Relaxed point defects in Zn3Te2Se (Cc)

Each is one defect in a periodic cell, named by the atoms that it adds and removes. Nearby atoms may have rearranged, and its site needn't be the most stable one. Unless it was free, the lattice is the bulk crystal's, which may come from another functional.

One interstitial Pd atom (PdSe12Te24Zn36), relaxed in r2SCAN+rVV10 with the lattice free:
73
Lattice="-0.0086 12.5958 -0.0103 -8.4965 -6.2865 -6.854 -4.8476 -12.6037 13.7528" pbc="T T T"
Zn -8.373 -1.025 -6.73
Zn -8.535 3.271 -6.74
Zn -6.014 -0.879 -3.459
Zn -5.886 7.359 -3.379
Zn -9.574 1.062 -3.325
Zn -6.034 2.981 -3.323
Te -7.275 -3.002 -2.562
Te -7.272 5.164 -2.564
Te -3.576 -1.065 -2.501
Se -7.25 1.019 -2.497
Te -3.573 3.188 -2.501
Se -3.563 7.305 -2.534
Pd -6.837 -5.215 -1.039
Zn -3.746 7.233 -0.055
Zn -7.288 0.946 -0.017
Zn -10.956 -9.306 0.125
Zn -7.34 -2.98 0.14
Zn -3.5 -1.055 0.123
Zn -10.8 -1.046 0.135
Zn -3.651 3.262 0.118
Zn -7.142 -7.404 0.185
Te -8.472 -9.497 0.948
Te -4.828 -3.175 0.942
Se -1.181 -1.014 0.926
Te -4.824 1.058 0.931
Te -1.172 3.107 0.919
Te -1.236 7.36 0.909
Se -8.479 -0.99 0.952
Se -4.807 5.252 0.967
Te -8.563 -5.229 1.052
Zn -12.131 -7.241 3.439
Zn -1.229 -0.952 3.408
Zn -8.494 -0.946 3.435
Zn -4.847 -7.255 3.45
Zn -1.259 3.026 3.536
Zn -11.982 -11.541 3.583
Zn -8.501 -9.575 3.567
Zn -12.143 -3.278 3.564
Zn -4.868 -3.284 3.56
Zn -4.704 1.046 3.558
Zn -8.331 -5.245 3.667
Se -9.657 -11.586 4.382
Te -9.67 -7.373 4.397
Se -6.008 -5.296 4.401
Te -9.666 -3.101 4.394
Te -2.387 -3.118 4.365
Te -6.028 -1.069 4.369
Se -2.381 1.005 4.372
Te -6.027 3.176 4.369
Te -2.397 5.24 4.37
Zn -9.707 -11.646 6.859
Zn -6.07 -5.357 6.882
Zn -2.474 0.94 6.851
Zn -6.093 -9.321 6.996
Zn -9.575 -7.365 7.02
Zn -9.738 -3 7.007
Zn -5.94 -1.058 6.994
Se -10.887 -13.584 7.819
Te -7.245 -11.535 7.815
Te -10.889 -9.499 7.815
Se -7.248 -7.313 7.815
Te -10.891 -5.23 7.792
Te -3.605 -5.234 7.814
Te -7.249 -3.189 7.805
Se -3.623 -1.02 7.809
Te -3.622 3.112 7.8
Zn -7.247 -7.256 10.294
Zn -7.111 -11.551 10.439
Zn -7.265 -3.284 10.419
Te -4.792 -7.376 11.249
Te -4.791 -3.118 11.246
Se -4.802 0.999 11.242
Zn -4.861 -11.665 13.736
